Relaxed structures from a DFT study of interstitial H in amorphous InGaZnO4 of low density (5.53 g/cm³)

They can include metastable forms and reference structures, such as a clean host or a free molecule. Learned potentials proposed many of the starting structures, and made any amorphous part.

A periodic cell (Ga24HIn24O96Zn24, charge -1), relaxed in HSE06:
169
Lattice="13.1425 0 0 0 13.1425 0 0 0 13.1425" pbc="T T T"
O 3.671 0.073 0.083
Zn 5.447 4.366 0.143
Zn 7.664 2.002 0.194
O 11.231 1.126 0.337
Zn 10.189 6.994 0.318
O 12.039 7.449 0.358
O 5.349 10.735 0.437
O 3.637 5.07 0.623
O 11.361 4.322 0.781
Ga 6.593 12.075 0.926
Ga 8.422 9.656 1.007
Ga 2.366 8.269 1.065
In 11.755 9.818 1.055
O 4.194 7.836 1.208
O 7.069 8.356 1.206
O 2.61 10.095 1.2
Zn 2.404 3.594 1.319
O 0.82 13.006 1.273
In 12.91 5.651 1.361
O 6.235 5.449 1.524
Ga 5.408 9.214 1.515
Ga 12.194 0.319 1.644
O 9.986 8.851 1.603
O 8.023 11.264 1.623
In 9.536 4.059 1.812
O 9.155 6.138 1.809
Zn 3.919 0.563 1.926
Ga 4.526 6.136 2.01
O 8.169 2.334 2.092
O 11.539 11.764 2.059
Ga 7.385 6.744 2.153
O 5.879 0.019 2.288
O 3.63 2.399 2.3
O 1.44 7.197 2.279
In 1.493 11.339 2.356
O 0.988 4.29 2.539
O 0.054 9.634 2.522
O 12.17 1.577 3.037
O 11.971 6.748 3.076
O 5.643 9.88 3.204
O 3.308 12.377 3.326
O 3.642 5.116 3.386
In 10.055 7.762 3.363
Ga 0.225 8.008 3.416
In 6.958 1.557 3.524
O 5.375 6.998 3.483
O 10.287 3.918 3.732
Ga 3.967 3.318 3.803
O 8 7.456 3.765
In 5.304 11.764 3.895
Ga 1.651 5.131 4.096
In 11.819 11.309 4.113
O 0.656 11.924 4.123
In 10.424 1.87 4.16
In 0.125 2.742 4.329
O 10.792 9.543 4.351
O 5.627 2.99 4.461
Zn 11.41 5.343 4.532
Zn 6.237 8.535 4.492
O 2.353 3.413 4.817
Ga 4.123 6.551 4.81
O 6.136 0.259 4.917
O 10.819 12.979 4.888
O 8.578 1.53 5.017
O 0.011 4.692 4.992
O 2.286 6.548 5.042
In 2.262 12.866 5.1
O 0.197 8.293 5.223
O 10.339 6.831 5.318
Zn 8.376 6.592 5.549
O 4.47 8.213 5.664
O 0.932 1.267 5.75
O 5.211 10.962 5.813
O 3.611 1.291 5.934
O 11.621 2.341 5.854
O 7.94 11.421 5.907
Zn 9.131 12.832 5.86
In 11.448 8.556 6.032
Zn 6.062 4.218 6.061
Ga 5.419 1.333 6.211
O 4.891 5.639 6.219
O 7.257 8.086 6.239
O 7.973 4.859 6.331
Ga 2.277 2.441 6.425
Zn 8.379 2.834 6.424
Zn 1.471 7.48 6.518
O 2.533 11.528 6.547
In 12.097 0.37 6.644
In 3.714 9.848 6.665
O 12.331 11.391 6.671
Zn 8.102 9.711 6.891
Ga 6.436 11.754 6.917
O 6.486 2.58 7.022
In 5.615 7.308 7.313
O 9.927 9.38 7.359
Zn 0.925 10.861 7.426
O 5.581 0.087 7.635
Zn 11.554 3.139 7.641
O 1.958 9.12 7.608
O 10.064 13.022 7.659
O 9.492 3.09 8.015
O 2.209 3.246 7.985
O 11.997 8.036 7.962
Zn 10.833 11.176 8.022
O 1.402 6.623 8.272
O 6.998 10.648 8.276
In 8.265 4.987 8.428
O 4.719 8.907 8.355
O 12.341 1.415 8.454
O 12.407 4.552 8.522
Zn 1.222 4.771 8.672
O 6.577 6.172 8.717
Ga 10.302 8.112 8.698
O 9.885 6.278 8.789
In 9.497 1.268 9.139
Ga 0.207 7.709 9.128
O 1.199 11.78 9.101
Ga 5.85 0.975 9.217
O 5.05 2.648 9.549
In 2.907 8.775 9.61
Zn 3.08 2.727 9.672
Ga 11.358 5.442 9.688
O 11.493 10.577 9.677
O 7.565 0.772 9.768
In 5.888 10.053 9.892
Ga 0.082 1.257 10.033
In 2.932 12.322 10.019
O 9.538 8.786 10.163
O 1.978 1.193 10.315
O 7.716 4.155 10.308
Zn 5.609 6.69 10.339
O 0.917 8.965 10.26
O 4.755 0.089 10.416
O 12.361 6.799 10.401
O 3.722 7.082 10.361
O 3.914 10.451 10.439
O 2.249 4.34 10.543
Ga 5.998 3.637 10.742
In 0.142 10.966 10.746
O 6.571 8.306 10.814
O 10.209 1.604 10.963
O 12.82 2.802 11.049
O 10.522 4.551 11.012
Ga 10.293 10.291 11.125
H 6.762 11.157 11.096
Zn 7.774 12.492 11.127
O 9.589 11.978 11.22
O 12.837 13.091 11.297
Ga 8.265 8.16 11.359
O 5.234 5.134 11.464
Ga 8.833 4.8 11.627
Ga 1.052 3.688 11.805
O 1.948 11.669 11.829
Zn 10.92 0.022 11.885
In 2.99 5.94 11.894
Zn 0.148 7.302 12.024
O 8.787 6.57 12.127
Zn 5.108 0.851 12.188
In 11.102 2.932 12.314
O 11.844 10.304 12.25
O 5.947 2.684 12.405
O 8.937 9.512 12.406
O 1.969 7.713 12.537
In 1.579 0.485 12.568
O 0.844 5.282 12.69
O 6.968 0.21 12.777
Zn 3.541 11.118 12.847
O 1.77 2.51 13
O 8.858 3.54 12.97

A periodic cell (Ga24HIn24O96Zn24, charge -1), relaxed in r2SCAN:
169
Lattice="13.1425 0 0 0 13.1425 0 0 0 13.1425" pbc="T T T"
O 3.697 0.088 0.043
Zn 5.394 4.301 0.162
O 11.328 1.116 0.272
O 12.037 7.49 0.35
O 5.417 10.721 0.322
Zn 10.18 6.989 0.364
Zn 7.448 2.184 0.49
O 3.593 5.035 0.626
O 11.393 4.395 0.687
Ga 6.634 12.072 0.895
Ga 2.385 8.289 1.014
Ga 8.437 9.654 1.02
In 11.79 9.77 1.015
O 4.209 7.833 1.153
O 7.086 8.348 1.216
O 2.662 10.109 1.16
O 0.841 12.976 1.219
Zn 2.342 3.584 1.361
In 12.94 5.706 1.383
O 6.235 5.461 1.452
Ga 5.423 9.224 1.465
Ga 12.227 0.29 1.617
O 9.996 8.821 1.585
O 8.049 11.266 1.634
H 6.358 2.525 1.787
Zn 3.952 0.585 1.897
In 9.713 4.088 1.897
O 9.161 6.134 1.895
Ga 4.529 6.133 1.955
O 11.509 11.741 1.96
Ga 7.34 6.741 2.217
O 1.439 7.22 2.219
In 1.529 11.342 2.345
O 5.857 13.082 2.255
O 8.793 2.191 2.43
O 3.505 2.37 2.377
O 0.077 9.656 2.528
O 0.928 4.3 2.627
O 12.128 1.481 3.023
O 12.009 6.785 3.112
O 5.602 9.879 3.171
O 3.286 12.391 3.292
In 6.944 1.633 3.423
O 3.662 5.147 3.358
O 5.451 6.987 3.425
In 10.059 7.771 3.383
Ga 0.278 8.035 3.427
O 10.761 3.928 3.717
Ga 3.966 3.339 3.824
O 7.999 7.501 3.811
In 5.287 11.774 3.889
In 10.251 1.79 3.983
In 11.77 11.342 4.024
O 0.596 11.992 4.063
Ga 1.649 5.119 4.193
In 12.96 2.891 4.257
O 10.744 9.583 4.329
Zn 6.252 8.57 4.471
O 5.597 2.99 4.551
Zn 11.496 5.49 4.675
Ga 4.135 6.556 4.735
O 10.717 12.956 4.838
O 6.096 0.311 4.853
O 2.447 3.542 4.909
O 2.279 6.642 4.974
In 2.193 12.969 5.028
O 8.486 1.547 5.104
O 0.056 4.744 5.186
O 0.203 8.346 5.234
O 10.345 6.905 5.38
Zn 8.38 6.642 5.597
O 4.485 8.223 5.58
O 0.824 1.36 5.686
O 11.452 2.324 5.828
O 5.227 10.944 5.821
O 7.894 11.436 5.948
Zn 9.04 12.887 5.853
O 3.542 1.31 5.95
In 11.459 8.704 6.044
Ga 5.381 1.402 6.142
Zn 6.029 4.234 6.117
O 4.839 5.647 6.191
O 7.938 4.9 6.338
O 7.242 8.128 6.276
Ga 2.186 2.482 6.397
O 2.462 11.521 6.398
Zn 8.344 2.85 6.466
Zn 1.45 7.477 6.508
In 3.647 9.85 6.547
In 12.027 0.392 6.559
O 12.284 11.377 6.649
Zn 8.07 9.75 6.907
Ga 6.393 11.798 6.946
O 6.443 2.599 7.09
In 5.573 7.298 7.274
O 9.89 9.427 7.374
Zn 0.896 10.884 7.352
Zn 11.545 3.238 7.504
O 5.524 0.13 7.596
O 1.927 9.134 7.572
O 10.032 13.02 7.612
O 2.057 3.199 8.009
O 9.496 3.195 8.014
O 11.959 8.049 7.959
Zn 10.783 11.216 8.015
O 1.377 6.626 8.262
O 4.655 8.913 8.276
O 7.013 10.752 8.376
O 12.161 1.423 8.485
O 12.348 4.568 8.522
In 8.224 5.002 8.456
Zn 1.161 4.776 8.667
O 6.538 6.215 8.732
Ga 10.258 8.119 8.68
O 9.842 6.296 8.819
O 1.271 11.731 9.049
In 9.655 1.353 9.051
Ga 0.144 7.666 9.129
Ga 5.889 1.04 9.152
O 4.983 2.668 9.514
Zn 3.039 2.751 9.643
In 2.838 8.777 9.566
O 7.627 0.949 9.661
Ga 11.281 5.409 9.718
O 11.452 10.646 9.67
In 5.8 9.943 9.762
Ga 0.082 1.293 9.975
In 2.987 12.343 9.984
O 9.514 8.803 10.157
O 0.855 8.94 10.249
O 1.975 1.2 10.284
O 7.643 4.207 10.35
O 3.711 7.105 10.315
O 4.866 0.039 10.377
Zn 5.592 6.713 10.357
O 12.322 6.75 10.421
O 2.19 4.348 10.524
O 3.938 10.425 10.478
Ga 5.914 3.677 10.707
In 0.15 10.97 10.698
O 6.56 8.355 10.844
O 12.759 2.81 11.018
O 10.405 4.461 10.99
O 9.959 1.503 11.069
Ga 10.265 10.312 11.126
O 12.856 13.097 11.219
Zn 8.257 0.209 11.35
O 9.569 11.987 11.342
Ga 8.271 8.155 11.377
O 5.163 5.172 11.478
Ga 8.751 4.777 11.713
Ga 0.989 3.708 11.805
O 1.975 11.676 11.781
In 2.987 5.933 11.87
Zn 11.024 13.084 11.895
Zn 0.147 7.308 12.01
Zn 5.137 0.851 12.145
O 8.785 6.57 12.162
O 11.853 10.317 12.212
O 5.866 2.691 12.318
In 11.039 2.895 12.315
O 8.914 9.529 12.404
In 1.6 0.498 12.537
O 1.974 7.738 12.483
O 0.839 5.312 12.69
O 7.018 0.322 12.842
Zn 3.576 11.124 12.797
O 1.715 2.533 13.006
O 8.773 3.554 13.107

A periodic cell (Ga24HIn24O96Zn24, charge -1), relaxed in HSE06:
169
Lattice="13.1425 0 0 0 13.1425 0 0 0 13.1425" pbc="T T T"
O 3.685 0.108 0.072
Zn 5.379 4.327 0.131
O 11.329 1.118 0.271
O 5.4 10.729 0.345
Zn 10.159 6.984 0.372
O 12.018 7.461 0.365
Zn 7.445 2.184 0.486
O 3.585 5.062 0.599
O 11.391 4.364 0.699
Ga 6.624 12.074 0.913
Ga 2.364 8.293 1.018
Ga 8.433 9.649 1.015
In 11.775 9.779 1.025
O 4.191 7.861 1.172
O 7.079 8.356 1.227
O 2.62 10.114 1.192
O 0.826 12.97 1.219
Zn 2.341 3.595 1.347
O 6.226 5.478 1.426
In 12.925 5.689 1.385
Ga 5.422 9.232 1.483
Ga 12.217 0.298 1.622
O 9.994 8.832 1.602
O 8.05 11.263 1.612
H 6.361 2.512 1.8
Zn 3.949 0.604 1.926
In 9.714 4.08 1.899
O 9.146 6.116 1.892
Ga 4.53 6.152 1.93
O 11.509 11.748 1.972
Ga 7.332 6.741 2.217
O 1.417 7.231 2.22
O 5.851 13.08 2.27
O 3.519 2.4 2.364
In 1.497 11.35 2.364
O 8.798 2.202 2.455
O 0.056 9.656 2.523
O 0.933 4.31 2.621
O 12.116 1.484 3.031
O 11.991 6.783 3.104
O 5.616 9.911 3.175
O 3.674 5.174 3.328
O 3.27 12.401 3.309
In 6.954 1.642 3.435
O 5.471 6.997 3.4
In 10.06 7.78 3.384
Ga 0.254 8.036 3.417
O 10.753 3.919 3.72
Ga 3.995 3.375 3.796
O 8.015 7.496 3.801
In 5.271 11.792 3.902
In 10.249 1.793 3.997
In 11.752 11.352 4.027
O 0.58 11.986 4.077
Ga 1.657 5.112 4.187
In 12.949 2.879 4.268
O 10.764 9.581 4.344
O 5.623 3.021 4.507
Zn 6.263 8.579 4.454
Zn 11.503 5.481 4.654
Ga 4.14 6.572 4.708
O 6.09 0.329 4.847
O 10.72 12.958 4.85
O 2.502 3.569 4.906
O 2.289 6.633 4.965
In 2.18 12.969 5.038
O 8.494 1.551 5.113
O 0.066 4.725 5.165
O 0.183 8.318 5.226
O 10.35 6.899 5.369
O 4.495 8.236 5.545
Zn 8.388 6.641 5.588
O 0.847 1.389 5.657
O 11.461 2.317 5.836
O 5.217 10.968 5.827
Zn 9.047 12.895 5.87
O 3.548 1.301 5.961
In 11.453 8.666 6.043
O 7.896 11.448 5.965
Zn 6.038 4.24 6.078
Ga 5.382 1.389 6.159
O 4.862 5.666 6.152
O 7.256 8.134 6.263
Ga 2.212 2.499 6.375
O 7.946 4.907 6.351
O 2.471 11.507 6.373
Zn 8.332 2.858 6.471
Zn 1.454 7.472 6.495
In 3.659 9.843 6.529
In 12.023 0.401 6.572
O 12.306 11.427 6.683
Zn 8.087 9.755 6.907
Ga 6.395 11.787 6.956
O 6.428 2.614 7.064
In 5.597 7.29 7.235
O 9.905 9.421 7.375
Zn 0.922 10.9 7.365
Zn 11.54 3.205 7.544
O 1.95 9.131 7.545
O 5.554 0.131 7.609
O 10.034 13.037 7.638
O 2.084 3.22 7.984
O 9.481 3.18 8.03
O 11.958 8.052 7.964
Zn 10.812 11.221 8.028
O 4.664 8.865 8.237
O 1.367 6.632 8.257
O 7.001 10.732 8.375
O 12.209 1.419 8.475
O 12.341 4.567 8.529
In 8.222 5.013 8.459
Zn 1.157 4.776 8.65
O 6.536 6.214 8.708
Ga 10.262 8.119 8.684
O 9.84 6.296 8.824
In 9.602 1.351 9.063
Ga 0.141 7.665 9.132
O 1.275 11.736 9.07
Ga 5.873 1.012 9.185
O 4.99 2.65 9.522
In 2.836 8.768 9.522
Zn 3.035 2.756 9.629
O 7.61 0.924 9.692
Ga 11.28 5.41 9.723
In 5.787 9.892 9.724
O 11.457 10.661 9.697
Ga 0.094 1.278 9.982
In 2.984 12.332 10.004
O 9.524 8.803 10.16
O 0.87 8.95 10.217
O 1.979 1.199 10.287
O 7.644 4.216 10.345
Zn 5.578 6.706 10.33
O 3.702 7.129 10.334
O 4.844 0.038 10.401
O 12.319 6.754 10.418
O 3.929 10.422 10.354
O 2.181 4.35 10.529
Ga 5.92 3.668 10.701
In 0.162 10.959 10.704
O 6.571 8.346 10.822
O 12.761 2.789 11.031
O 10.414 4.456 10.996
O 9.968 1.488 11.06
Ga 10.28 10.301 11.145
O 12.874 13.083 11.227
Zn 8.259 0.168 11.37
O 5.15 5.16 11.442
Ga 8.277 8.146 11.364
O 9.578 11.964 11.397
Ga 8.758 4.766 11.712
Ga 0.989 3.697 11.804
O 1.996 11.679 11.795
In 2.967 5.942 11.855
Zn 11.037 13.083 11.891
Zn 0.122 7.276 12.031
O 8.785 6.559 12.145
Zn 5.129 0.856 12.163
O 11.873 10.287 12.223
O 5.868 2.7 12.319
In 11.04 2.885 12.313
O 8.932 9.492 12.412
In 1.594 0.496 12.545
O 1.948 7.722 12.499
O 0.821 5.293 12.695
O 7.007 0.315 12.851
Zn 3.552 11.171 12.894
O 1.713 2.524 13.002
O 8.779 3.547 13.104
